Relaxed point defects in Ba3SnS5 (Pnma)

Each is one defect in a periodic cell, named by the atoms that it adds and removes. Nearby atoms may have rearranged, and its site needn't be the most stable one. Unless it was free, the lattice is the bulk crystal's, which may come from another functional.

In in place of one Sn atom (Ba24InS40Sn7, charge -1), loosely relaxed in r2SCAN:
72
Lattice="0 -9.7886 -8.8369 0 9.7886 -8.8369 12.3257 0 -8.8369" pbc="T T T"
S 11.547 0.477 -23.619
Ba 12.114 -2.457 -23.107
Ba 8.394 0.175 -22.802
S 9.761 -2.465 -20.809
S 9.451 2.433 -20.548
Sn 7.406 -2.473 -20.394
S 6.892 -0.476 -19.289
Ba 6.273 2.443 -18.609
Ba 10.068 -4.733 -18.424
Ba 10.059 -0.177 -18.432
Ba 10.055 5.06 -18.444
S 12.272 -2.47 -17.454
S 12.269 7.328 -17.446
Ba 2.292 0.197 -16.9
Ba 5.959 -2.429 -16.717
S 8.732 2.449 -16.431
S 8.712 -7.347 -16.346
S 5.44 0.453 -16.184
S 5.467 4.443 -16.182
S 5.459 -5.375 -16.102
S 9.021 -2.397 -16.138
S 9.021 7.294 -16.135
Sn 11.079 2.45 -15.955
Sn 11.073 -7.329 -15.94
In 4.926 2.451 -14.994
S 2.846 -2.477 -14.853
S 11.516 -5.375 -14.728
S 11.568 0.51 -14.746
S 11.564 4.381 -14.731
S 2.52 2.459 -14.529
Ba 12.113 -2.434 -14.271
Ba 8.337 0.191 -14.071
Ba 8.33 4.698 -14.063
Ba 8.372 -5.1 -13.939
S 6.104 -2.351 -13.523
S 6.101 7.274 -13.519
S 6.173 -7.381 -12.993
S 6.215 2.439 -12.965
Ba 3.917 -4.664 -12.581
Ba 3.913 -0.06 -12.542
Ba 3.92 4.951 -12.525
Ba 0.188 2.445 -12.296
S 9.765 -2.43 -11.971
S 0.749 -4.38 -11.807
S 0.715 5.389 -11.76
S 0.712 -0.49 -11.738
Sn 7.411 -2.414 -11.564
S 9.491 2.447 -11.588
Sn 1.257 -2.455 -10.578
Sn 1.252 7.337 -10.57
S 6.887 -4.435 -10.501
S 3.253 -7.344 -10.419
S 3.316 2.458 -10.361
S 6.901 -0.515 -10.299
S 6.884 5.404 -10.315
S 3.612 -2.402 -10.176
S 3.606 7.294 -10.165
Ba 6.427 2.446 -9.843
Ba 10.081 -0.167 -9.573
S 0.05 2.459 -9.086
S 0.092 -7.301 -9.037
Ba 2.265 0.173 -8.129
Ba 2.269 4.724 -8.112
Ba 2.316 -5.065 -8.043
Ba 5.96 -2.463 -7.88
S 5.449 0.491 -7.325
Sn 4.904 2.435 -6.141
S 2.847 -2.404 -6.024
S 2.547 2.442 -5.748
Ba 3.904 -0.225 -3.716
Ba 0.208 2.445 -3.394
S 0.733 -0.511 -2.935

In in place of one Sn atom (Ba24InS40Sn7, charge +1), relaxed in r2SCAN:
72
Lattice="0 -9.7886 -8.8369 0 9.7886 -8.8369 12.3257 0 -8.8369" pbc="T T T"
S 11.668 0.435 -23.844
Ba 12.134 -2.516 -23.09
Ba 8.424 0.156 -22.832
S 9.778 -2.38 -20.821
S 9.588 2.443 -20.68
Sn 7.443 -2.518 -20.347
S 6.857 -0.498 -19.284
Ba 10.088 0.012 -18.627
Ba 6.262 2.447 -18.591
Ba 10.085 4.872 -18.623
Ba 10.182 -4.412 -18.225
S 12.036 -7.317 -18.112
S 12.3 -2.099 -17.408
S 12.296 6.964 -17.404
Ba 2.263 0.228 -16.987
Ba 5.925 -2.485 -16.738
S 8.781 2.445 -16.536
S 8.655 -7.337 -16.322
S 5.463 0.419 -16.161
S 5.475 4.479 -16.16
S 9.044 -2.469 -16.109
S 9.043 7.357 -16.109
Sn 11.001 -7.336 -15.995
S 5.45 -5.379 -16.017
Sn 11.067 2.444 -15.778
S 11.672 -5.34 -14.967
In 5.04 2.451 -15.039
S 2.872 -2.5 -14.825
S 2.657 2.453 -14.548
Ba 8.257 -0.021 -14.386
S 11.425 0.586 -14.38
S 11.434 4.306 -14.391
Ba 8.264 4.919 -14.382
Ba 12.126 -2.376 -14.251
Ba 8.426 -5.053 -13.987
S 6.135 -2.345 -13.485
S 6.132 7.248 -13.489
S 6.247 -7.348 -12.896
S 6.225 2.441 -12.766
Ba 3.839 -0.179 -12.697
Ba 3.85 5.071 -12.674
Ba 3.991 -4.59 -12.508
Ba 0.338 2.45 -12.364
S 8.292 2.448 -12.448
S 9.787 -2.527 -11.976
S 0.665 -0.495 -11.919
S 0.674 5.395 -11.925
S 0.768 -4.375 -11.507
Sn 7.452 -2.373 -11.51
S 6.856 -4.397 -10.457
Sn 1.255 -2.299 -10.548
Sn 1.255 7.188 -10.538
S 3.252 -7.334 -10.385
S 3.245 2.451 -10.429
S 3.614 -2.261 -10.171
S 7.088 -0.468 -10.197
S 7.064 5.362 -10.206
S 3.615 7.165 -10.165
Ba 6.233 2.444 -9.676
Ba 10.201 -0.485 -9.372
S 0.053 2.437 -8.925
Ba 2.261 -5.097 -8.132
Ba 2.328 0.209 -8.081
Ba 2.321 4.669 -8.075
Ba 5.93 -2.411 -7.908
S 5.459 0.481 -7.185
S 2.869 -2.394 -5.986
Sn 4.961 2.443 -6.008
S 2.593 2.435 -5.698
Ba 3.987 -0.303 -3.668
Ba 0.552 2.448 -3.348
S 0.761 -0.509 -2.627

In in place of one Sn atom (Ba24InS40Sn7, atomic moments summing to 0.6 μB), relaxed in r2SCAN:
72
Lattice="0 -9.7886 -8.8369 0 9.7886 -8.8369 12.3257 0 -8.8369" pbc="T T T"
S 11.599 0.463 -23.745
Ba 12.131 -2.462 -23.106
Ba 8.399 0.175 -22.814
S 9.732 -2.465 -20.818
S 9.518 2.438 -20.618
Sn 7.381 -2.475 -20.353
S 6.881 -0.479 -19.233
Ba 6.249 2.446 -18.578
Ba 10.065 -0.108 -18.527
Ba 10.058 4.989 -18.533
Ba 10.035 -4.583 -18.317
S 12.196 -7.31 -18.023
S 12.278 -2.345 -17.45
S 12.269 7.193 -17.444
Ba 2.267 0.228 -16.921
Ba 5.911 -2.447 -16.69
S 8.769 2.446 -16.451
S 8.665 -7.342 -16.352
S 5.444 -5.384 -16.074
S 9.019 -2.439 -16.119
S 5.456 0.437 -16.14
S 5.473 4.461 -16.15
S 9.021 7.323 -16.119
Sn 11.016 -7.332 -15.983
Sn 11.107 2.448 -15.948
In 5.038 2.455 -14.952
S 11.59 -5.366 -14.856
S 2.864 -2.473 -14.852
S 11.591 0.524 -14.698
S 11.6 4.367 -14.695
S 2.619 2.458 -14.502
Ba 12.125 -2.427 -14.266
Ba 8.367 0.097 -14.154
Ba 8.371 4.801 -14.159
Ba 8.388 -5.081 -13.969
S 6.114 -2.385 -13.497
S 6.11 7.306 -13.503
S 6.204 -7.368 -12.947
S 6.397 2.447 -12.898
Ba 3.91 -0.125 -12.62
Ba 3.918 5.023 -12.596
Ba 3.921 -4.653 -12.529
Ba 0.268 2.444 -12.341
S 9.743 -2.437 -11.978
S 0.696 -0.502 -11.834
S 0.703 5.398 -11.849
S 0.721 -4.387 -11.725
S 9.266 2.458 -11.718
Sn 7.394 -2.412 -11.516
Sn 1.244 -2.41 -10.588
Sn 1.239 7.289 -10.574
S 3.221 -7.338 -10.423
S 6.878 -4.423 -10.427
S 3.292 2.454 -10.428
S 6.88 5.4 -10.261
S 3.595 -2.375 -10.169
S 6.919 -0.502 -10.248
S 3.592 7.273 -10.159
Ba 6.314 2.447 -9.781
Ba 10.062 -0.319 -9.467
S 0.072 2.444 -9.091
Ba 2.272 -5.105 -8.068
Ba 2.277 0.178 -8.097
Ba 2.275 4.703 -8.083
Ba 5.919 -2.446 -7.865
S 5.445 0.494 -7.281
Sn 4.93 2.435 -6.083
S 2.859 -2.412 -6.01
S 2.567 2.434 -5.706
Ba 3.907 -0.236 -3.673
Ba 0.302 2.447 -3.439
S 0.708 -0.495 -2.827
